Relaxed point defects in CuAgSc2O4 (R-3m)

Each is one defect in a periodic cell, named by the atoms that it adds and removes. Nearby atoms may have rearranged, and its site needn't be the most stable one. Unless it was free, the lattice is the bulk crystal's, which may come from another functional.

Sc in place of one O atom (Ag9Cu9O35Sc19, charge -3), loosely relaxed in r2SCAN+rVV10:
72
Lattice="-4.7945 -8.3043 0 4.7945 -8.3043 0 -1.5982 0.9227 11.8616" pbc="T T T"
Cu 0.155 -11.155 0.013
Cu -3.08 -11.063 0.038
Cu 3.18 -11.074 0.035
Cu -4.537 -8.452 0.015
Cu -1.574 -8.4 0.044
Cu -3.174 -5.546 0.043
O -1.416 -13.787 1.728
O 1.648 -8.523 1.73
O 0.28 -11.221 1.841
O -4.459 -8.496 1.804
O 0.168 -5.626 1.75
O -1.521 -2.789 1.844
O -3.075 -11.087 1.852
O -1.556 -8.406 1.858
O -3.133 -5.63 1.856
Sc 3.317 -7.458 2.315
Sc -1.309 -10.316 2.666
Sc 0.141 -7.467 2.821
Sc -1.444 -4.711 2.772
Sc 0.076 -2.023 2.829
Sc -3.015 -7.38 2.893
Sc 1.74 -4.698 2.876
Sc 0.112 -13.039 3.052
Sc 1.762 -10.195 3.099
O 1.814 -6.613 3.638
O -0.052 -15.041 3.678
O 3.435 -9.067 3.681
O -1.466 -12.007 3.754
O 0.064 -9.3 3.787
O -1.389 -6.486 3.775
O 0.097 -3.849 3.759
O 1.79 -12.123 3.875
Sc -5.344 -7.992 5.201
Ag -3.015 -9.372 5.382
Ag -2.483 -12 5.865
Ag -0.465 -8.552 5.897
Ag -2.644 -6.736 5.931
Ag 1.81 -6.55 5.866
Ag -0.304 -2.714 5.92
Ag -2.976 -3.847 5.967
Ag -0.39 -13.7 6.161
Ag 2.091 -9.467 6.176
O -1.556 -11.994 8.047
O -3.222 -9.203 7.987
O 0.023 -9.23 8.018
O 1.59 -6.465 8.046
O -1.624 -6.434 7.976
O -3.187 -3.689 8.048
O -0.053 -3.676 7.999
O -4.791 -6.503 8.172
O -1.556 -0.892 8.166
Sc -3.195 -11.063 8.903
Sc -1.61 -8.305 8.927
Sc -0.024 -5.521 8.92
Sc -0.018 -11.064 9.016
Sc -1.604 -13.835 9.058
Sc -4.767 -8.314 9.092
Sc 1.598 -8.288 9.071
Sc -3.194 -5.555 9.054
Sc -1.578 -2.758 9.068
O -0.04 -7.364 10.018
O -1.589 -4.624 10.049
O 1.563 -4.59 10.011
O 0.007 -12.894 10.102
O 1.576 -10.153 10.093
O -1.614 -10.135 10.061
O -3.128 -7.395 10.108
O 3.165 -7.357 10.125
O 0.053 -1.887 10.102
Cu -3.111 -12.792 11.8
Cu -0.051 -7.54 11.803
Cu -1.509 -4.666 11.831

Sc in place of one O atom (Ag9Cu9O35Sc19, charge +2, atomic moments summing to 0.7 μB), loosely relaxed in r2SCAN+rVV10:
72
Lattice="-4.7945 -8.3043 0 4.7945 -8.3043 0 -1.5982 0.9227 11.8616" pbc="T T T"
Cu 1.557 -13.778 0.049
Cu -0.882 -7.956 0.002
Cu 1.59 -3.505 0.007
Cu 0.03 -11.066 0.053
Cu 3.138 -11.04 0.051
Cu 1.639 -8.252 0.059
Cu 3.157 -5.592 0.058
Cu -0.013 -5.527 0.056
Cu 4.249 -8.047 0.516
O -3.263 -11.071 1.732
O -1.685 -8.28 1.682
O -1.729 -13.775 1.864
O -0.081 -11.031 1.855
O 1.469 -8.241 1.863
O -0.098 -5.49 1.874
O -3.258 -5.436 1.851
O -1.729 -2.783 1.854
Sc -3.246 -7.306 2.79
Sc -0.099 -1.866 2.786
Sc -0.093 -12.872 2.885
Sc -1.691 -10.118 2.853
Sc 1.503 -10.113 2.899
Sc -0.117 -7.35 2.891
Sc 3.026 -7.299 2.945
Sc -1.698 -4.569 2.944
Sc 1.5 -4.562 2.925
O -3.334 -9.161 3.664
O -0.075 -14.777 3.756
O 3.163 -9.176 3.759
O -1.696 -11.935 3.916
O 1.493 -11.949 3.941
O -0.122 -9.185 3.905
O -1.729 -6.459 3.893
O 1.472 -6.412 3.943
O -0.081 -3.6 3.906
Ag -3.368 -9.125 5.841
Ag -4.803 -6.557 5.875
Ag -1.505 -0.859 5.876
Ag -1.635 -11.967 5.99
Ag 1.566 -11.974 5.998
Ag -0.048 -9.205 5.982
Ag -1.698 -6.503 5.987
Ag 1.599 -6.46 6.016
Ag -0.012 -3.577 5.998
O -3.051 -9.295 8.019
O -4.754 -6.337 8
O -1.667 -0.994 8.003
O -1.577 -12.017 8.065
O 0.049 -9.208 8.057
O -1.591 -6.481 8.075
O 1.677 -6.485 8.087
O -3.14 -3.703 8.062
O 0.039 -3.655 8.085
Sc -4.76 -8.307 8.455
Sc 0.038 -11.077 9.036
Sc 0.044 -5.543 9.008
Sc -1.541 -13.851 9.113
Sc -3.133 -11.073 9.085
Sc -1.547 -8.331 9.072
Sc 1.652 -8.323 9.107
Sc -3.17 -5.527 9.076
Sc -1.579 -2.765 9.086
O -1.362 -15.801 10.13
O 0.043 -12.914 10.109
O -1.542 -10.16 10.11
O 1.628 -10.16 10.109
O 0.054 -7.373 10.112
O -1.549 -4.627 10.109
O 1.626 -4.64 10.11
O -3.298 -7.465 10.158
O 0.035 -1.677 10.168
Sc -4.787 -8.263 11.407

Sc in place of one O atom (Ag9Cu9O35Sc19, charge +4, atomic moments summing to 0.6 μB), loosely relaxed in r2SCAN+rVV10:
72
Lattice="-4.7945 -8.3043 0 4.7945 -8.3043 0 -1.5982 0.9227 11.8616" pbc="T T T"
Cu -1.547 -13.786 0.046
Cu -1.603 -8.329 0.049
Cu 1.612 -8.327 0.046
Cu 0.027 -15.734 0.111
Cu 1.601 -13.759 0.054
Cu -2.506 -11.413 0.14
Cu 2.661 -11.36 0.122
Cu 0.049 -11.107 0.051
Cu -0.002 -5.533 0.055
O -3.254 -10.998 1.841
O -4.747 -8.444 1.753
O -1.574 -13.829 1.857
O 0.036 -11.126 1.867
O -1.645 -8.359 1.878
O 1.582 -8.345 1.863
O -3.203 -5.497 1.866
O -0.025 -5.544 1.873
O -1.579 -2.776 1.883
Sc -1.508 -10.219 2.804
Sc -3.197 -7.308 2.769
Sc -0.007 -7.4 2.907
Sc 3.177 -7.405 2.852
Sc 1.586 -4.642 2.89
Sc -0.009 -12.942 3.026
Sc 1.595 -10.153 2.972
Sc -1.588 -4.64 2.982
Sc -0.081 -1.909 2.957
O 0.015 -14.845 3.871
O -1.628 -11.981 3.911
O -0.037 -9.26 3.915
O 3.204 -9.22 3.923
O -1.644 -6.509 3.91
O 1.609 -6.48 3.896
O 0.014 -3.709 3.946
O 1.602 -12.007 3.968
Ag -3.177 -9.234 5.728
Ag -1.622 -11.915 5.988
Ag -0.063 -9.241 5.983
Ag -4.736 -6.52 5.952
Ag -1.631 -6.52 5.987
Ag 1.641 -6.435 5.967
Ag -3.183 -3.676 6.029
Ag 0.079 -3.624 6.013
Ag -1.498 -0.905 5.983
O -3.141 -9.226 8.012
O -4.761 -6.406 8.034
O 1.671 -6.41 8.045
O -1.546 -0.896 8.05
O -1.548 -11.951 8.072
O 0.049 -9.226 8.055
O -1.555 -6.427 8.057
O -3.166 -3.636 8.095
O 0.067 -3.633 8.087
Sc -4.687 -8.253 8.897
Sc 1.608 -8.248 8.936
Sc -1.546 -13.79 9.045
Sc -1.551 -2.772 8.989
Sc -3.133 -11.026 9.064
Sc 0.03 -11.046 9.075
Sc -1.561 -8.269 9.069
Sc -3.14 -5.51 9.096
Sc 0.04 -5.513 9.089
O 0.035 -12.884 10.114
O -1.545 -10.123 10.114
O -3.18 -7.371 10.093
O 0.073 -7.371 10.09
O -1.549 -4.564 10.102
O 1.657 -4.58 10.105
O 1.818 -9.995 10.292
O 3.258 -7.48 10.264
O -0.085 -1.703 10.29
Sc -1.501 -0.794 11.523

Sc in place of one O atom (Ag9Cu9O35Sc19, charge -2, atomic moments summing to 0.7 μB), loosely relaxed in r2SCAN+rVV10:
72
Lattice="-4.7945 -8.3043 0 4.7945 -8.3043 0 -1.5982 0.9227 11.8616" pbc="T T T"
Cu 1.575 -13.798 0.041
Cu 0.086 -11.16 0.034
Cu -3.08 -11.063 0.041
Cu 3.161 -11.096 0.032
Cu -1.57 -8.417 0.046
O 1.608 -8.493 1.728
O -1.428 -13.751 1.75
O -4.487 -8.492 1.762
O 0.125 -5.609 1.762
O -1.541 -2.818 1.84
O 0.2 -11.221 1.873
O -3.07 -11.084 1.859
O -1.543 -8.417 1.861
O -3.154 -5.59 1.856
Sc 3.293 -7.444 2.289
Sc -1.354 -10.288 2.726
Sc -3.031 -7.371 2.808
Sc 0.13 -7.449 2.848
Sc -1.473 -4.7 2.82
Sc 1.698 -4.699 2.85
Sc 0.056 -2.013 2.791
Sc 1.734 -10.197 3.047
Sc 0.094 -13.046 3.094
O 3.391 -9.073 3.632
O -0.047 -15.069 3.655
O 1.806 -6.58 3.66
O 0.073 -9.283 3.808
O -1.432 -6.498 3.788
O 0.104 -3.827 3.794
O 1.759 -12.1 3.886
O -1.538 -12.011 3.852
Sc -5.327 -8.064 5.123
Ag -3.023 -9.411 5.35
Ag -1.785 -11.808 5.911
Ag -0.425 -8.909 5.928
Ag -2.463 -6.796 5.906
Ag 1.874 -6.614 5.869
Ag -0.253 -2.828 5.887
Ag -2.97 -3.854 5.983
Ag -0.19 -13.899 6.161
Ag 2.2 -9.514 6.167
O -1.605 -11.954 7.992
O -3.243 -9.198 7.978
O -0.003 -9.222 8.036
O -1.643 -6.423 7.984
O 1.582 -6.435 8.012
O -0.041 -3.657 7.973
O -3.218 -3.681 8.059
O -4.806 -6.478 8.199
O -1.578 -0.883 8.172
Sc -3.23 -11.036 8.938
Sc -1.637 -8.286 8.941
Sc -0.032 -5.505 8.91
Sc -1.631 -13.827 9.052
Sc -0.027 -11.044 9.056
Sc -4.788 -8.305 9.081
Sc 1.582 -8.271 9.058
Sc -3.203 -5.541 9.081
Sc -1.594 -2.749 9.05
O -0.049 -7.345 10.011
O -1.588 -4.604 10.045
O 1.557 -4.575 10.017
O -0.036 -12.872 10.096
O -1.635 -10.134 10.074
O 1.562 -10.138 10.089
O -3.15 -7.39 10.113
O 3.137 -7.335 10.096
O 0.023 -1.873 10.105
Cu -3.113 -12.758 11.811
Cu -6.158 -7.514 11.84
Cu -0.082 -7.501 11.8
Cu -1.523 -4.639 11.832

Sc in place of one Ag atom (Ag8Cu9O36Sc19, charge +2), loosely relaxed in r2SCAN+rVV10:
72
Lattice="-4.7945 -8.3043 0 4.7945 -8.3043 0 -1.5982 0.9227 11.8616" pbc="T T T"
Cu -3.149 -11.061 0.015
Cu -1.588 -8.354 0.02
Cu -4.777 -8.317 0.035
O -1.571 -13.855 1.82
O -3.169 -11.052 1.847
O -0.002 -11.071 1.814
O 1.625 -8.318 1.818
O -3.185 -5.542 1.822
O 0.009 -5.536 1.823
O -1.584 -2.776 1.815
O -4.767 -8.318 1.861
O -1.604 -8.339 1.854
Sc 0.01 -12.914 2.841
Sc 1.601 -10.164 2.833
Sc -3.173 -7.363 2.804
Sc 0.02 -7.388 2.829
Sc 3.202 -7.382 2.845
Sc 1.62 -4.625 2.831
Sc -0.002 -1.877 2.79
Sc -1.569 -10.174 2.885
Sc -1.585 -4.623 2.855
O 0.028 -14.783 3.913
O -1.584 -12.015 3.888
O 1.61 -12.003 3.875
O 0.022 -9.232 3.88
O 3.228 -9.245 3.909
O -1.591 -6.476 3.876
O 1.61 -6.467 3.869
O 0.019 -3.686 3.879
O -3.194 -9.235 4.083
Ag -1.584 -12.015 5.934
Ag 0.004 -9.232 5.925
Ag 3.033 -9.245 5.942
Sc -3.741 -8.984 5.939
Ag -1.599 -6.465 5.917
Ag 1.591 -6.452 5.924
Ag -3.198 -3.695 5.931
Ag 0.022 -3.687 5.915
Ag -0.019 -14.653 5.952
O -3.205 -9.224 7.797
O -1.583 -12.004 7.98
O 0.015 -9.235 7.966
O -4.777 -6.504 7.987
O -1.596 -6.466 7.961
O 1.612 -6.465 7.98
O -3.181 -3.699 7.986
O 0.012 -3.685 7.953
O -1.551 -0.911 7.973
Sc -1.595 -13.839 9.014
Sc -3.183 -11.098 9.004
Sc 0.015 -11.079 9.017
Sc -1.569 -8.303 8.994
Sc 1.597 -8.309 9.007
Sc -3.178 -5.537 9.027
Sc 0.012 -5.541 9.001
Sc -1.587 -2.782 9.023
Sc -4.804 -8.299 9.142
O 0.01 -12.932 10.029
O 1.618 -10.151 10.023
O -1.614 -10.141 10.001
O -3.164 -7.409 10.043
O -0.002 -7.392 10.018
O -1.578 -4.623 10.031
O 1.604 -4.61 10.023
O 0.035 -1.863 10.039
O 3.191 -7.383 10.066
Cu -1.609 -10.139 11.838
Cu 0.01 -7.415 11.848
Cu -3.193 -1.853 11.847
Cu -3.165 -12.909 11.852
Cu -4.786 -4.61 11.854
Cu -1.595 -4.612 11.858

Sc in place of one Cu atom (Ag9Cu8O36Sc19, charge +2), loosely relaxed in r2SCAN+rVV10:
72
Lattice="-4.7945 -8.3043 0 4.7945 -8.3043 0 -1.5982 0.9227 11.8616" pbc="T T T"
Sc -0.502 -15.605 0.02
Cu -1.501 -8.302 0.034
Cu 1.546 -8.312 0.05
O -1.558 -13.975 1.733
O -4.852 -8.247 1.686
O -3.191 -11.089 1.796
O -0.006 -11.088 1.805
O -1.598 -8.322 1.84
O -3.209 -5.577 1.763
O -0.004 -5.562 1.809
O -1.614 -2.796 1.794
O 1.627 -8.305 1.855
Sc 0.002 -12.937 2.824
Sc 1.59 -4.637 2.817
Sc -0.01 -1.869 2.785
Sc -1.6 -10.174 2.865
Sc 1.591 -10.185 2.852
Sc -3.185 -7.399 2.872
Sc -0.011 -7.4 2.859
Sc -1.593 -4.631 2.85
Sc 3.172 -7.408 3.026
O -1.602 -12.047 3.827
O 1.588 -12.036 3.849
O -3.236 -9.246 3.841
O 0.01 -3.695 3.836
O 0.015 -14.773 3.875
O 0.001 -9.251 3.873
O 3.216 -9.281 3.881
O -1.615 -6.474 3.87
O 1.577 -6.452 3.891
Ag -1.594 -12.006 5.887
Ag -3.216 -9.24 5.932
Ag 0.014 -9.234 5.939
Ag -4.758 -6.495 5.941
Ag -1.59 -6.474 5.941
Ag 1.582 -6.474 5.949
Ag -3.187 -3.724 5.917
Ag 0.024 -3.706 5.919
Ag -1.569 -0.944 5.961
O -1.582 -11.983 7.948
O -3.198 -9.231 8.019
O 0.036 -9.22 8.007
O -4.758 -6.51 8.007
O -1.561 -6.475 8.01
O 1.608 -6.496 8.005
O -3.176 -3.717 7.982
O 0.046 -3.725 8
O -1.563 -0.894 8.04
Sc -1.567 -13.832 8.835
Sc -3.167 -11.083 9.007
Sc 0.028 -11.078 8.996
Sc -1.58 -8.32 9.011
Sc 1.614 -8.327 9.041
Sc -3.162 -5.554 9.019
Sc 0.023 -5.556 9.026
Sc -1.575 -2.786 8.975
Sc -4.768 -8.311 9.096
O -0.015 -12.948 10.015
O -1.574 -10.173 10.031
O 1.621 -10.183 10.032
O -1.569 -4.622 10.038
O 0.023 -1.881 10.046
O -3.156 -7.39 10.082
O 0.032 -7.394 10.104
O 1.696 -4.702 10.115
O 3.182 -7.298 10.206
Cu -1.606 -10.178 11.847
Cu -4.722 -4.552 11.818
Cu -3.245 -1.956 11.842
Cu -4.742 -10.237 11.852
Cu -1.556 -4.602 11.855
Cu 1.28 -4.159 11.855

Sc in place of one Cu atom (Ag9Cu8O36Sc19, charge +1, atomic moments summing to 0.7 μB), loosely relaxed in r2SCAN+rVV10:
72
Lattice="-4.7945 -8.3043 0 4.7945 -8.3043 0 -1.5982 0.9227 11.8616" pbc="T T T"
Sc -0.439 -15.777 0.016
Cu 3.147 -11.108 0
Cu -1.581 -8.275 0.016
Cu 1.615 -8.338 0.038
Cu 0.055 -5.523 0
O -1.571 -13.949 1.771
O -3.187 -11.093 1.804
O -0.001 -11.088 1.808
O -4.821 -8.291 1.78
O -1.599 -8.326 1.832
O 0.007 -5.557 1.817
O -3.18 -5.547 1.797
O -1.603 -2.787 1.818
O 1.618 -8.315 1.869
Sc 0.016 -12.94 2.818
Sc 1.595 -10.178 2.848
Sc -0.005 -7.405 2.838
Sc 1.597 -4.634 2.826
Sc 0.001 -1.868 2.813
Sc -1.596 -10.173 2.861
Sc -3.181 -7.401 2.859
Sc -1.592 -4.632 2.854
Sc 3.177 -7.414 3.019
O -1.592 -12.04 3.835
O 0.018 -14.77 3.877
O 1.592 -12.026 3.864
O -0.002 -9.252 3.874
O 3.213 -9.282 3.899
O -3.211 -9.247 3.857
O -1.599 -6.478 3.87
O 1.577 -6.457 3.892
O 0.018 -3.703 3.855
Ag -1.588 -11.992 5.89
Ag -3.203 -9.239 5.93
Ag 0.002 -9.241 5.938
Ag -4.753 -6.481 5.932
Ag -1.593 -6.469 5.932
Ag 1.573 -6.472 5.945
Ag -3.191 -3.705 5.926
Ag 0.014 -3.702 5.925
Ag -1.579 -0.951 5.963
O -1.587 -11.971 7.947
O -3.202 -9.228 8.001
O 0.022 -9.222 8.001
O -4.758 -6.49 7.986
O -1.581 -6.46 7.994
O 1.595 -6.482 7.996
O -3.18 -3.7 7.987
O 0.027 -3.711 7.996
O -1.583 -0.906 8.025
Sc -1.572 -13.825 8.844
Sc -3.18 -11.074 9.004
Sc 0.02 -11.071 9.017
Sc -1.59 -8.307 9.006
Sc 1.603 -8.319 9.046
Sc 0.007 -5.553 9.025
Sc -3.173 -5.542 9.027
Sc -1.584 -2.777 8.992
Sc -4.78 -8.308 9.062
O -0.011 -12.932 9.999
O -1.591 -10.162 10.03
O 1.614 -10.169 10.044
O -1.576 -4.613 10.044
O 0.018 -1.867 10.044
O -3.18 -7.384 10.06
O -0.012 -7.389 10.065
O 3.204 -7.332 10.1
O 1.667 -4.666 10.074
Cu -1.611 -10.176 11.848
Cu -4.728 -4.616 11.825
Cu -4.728 -10.251 11.854
Cu 1.353 -4.267 11.857
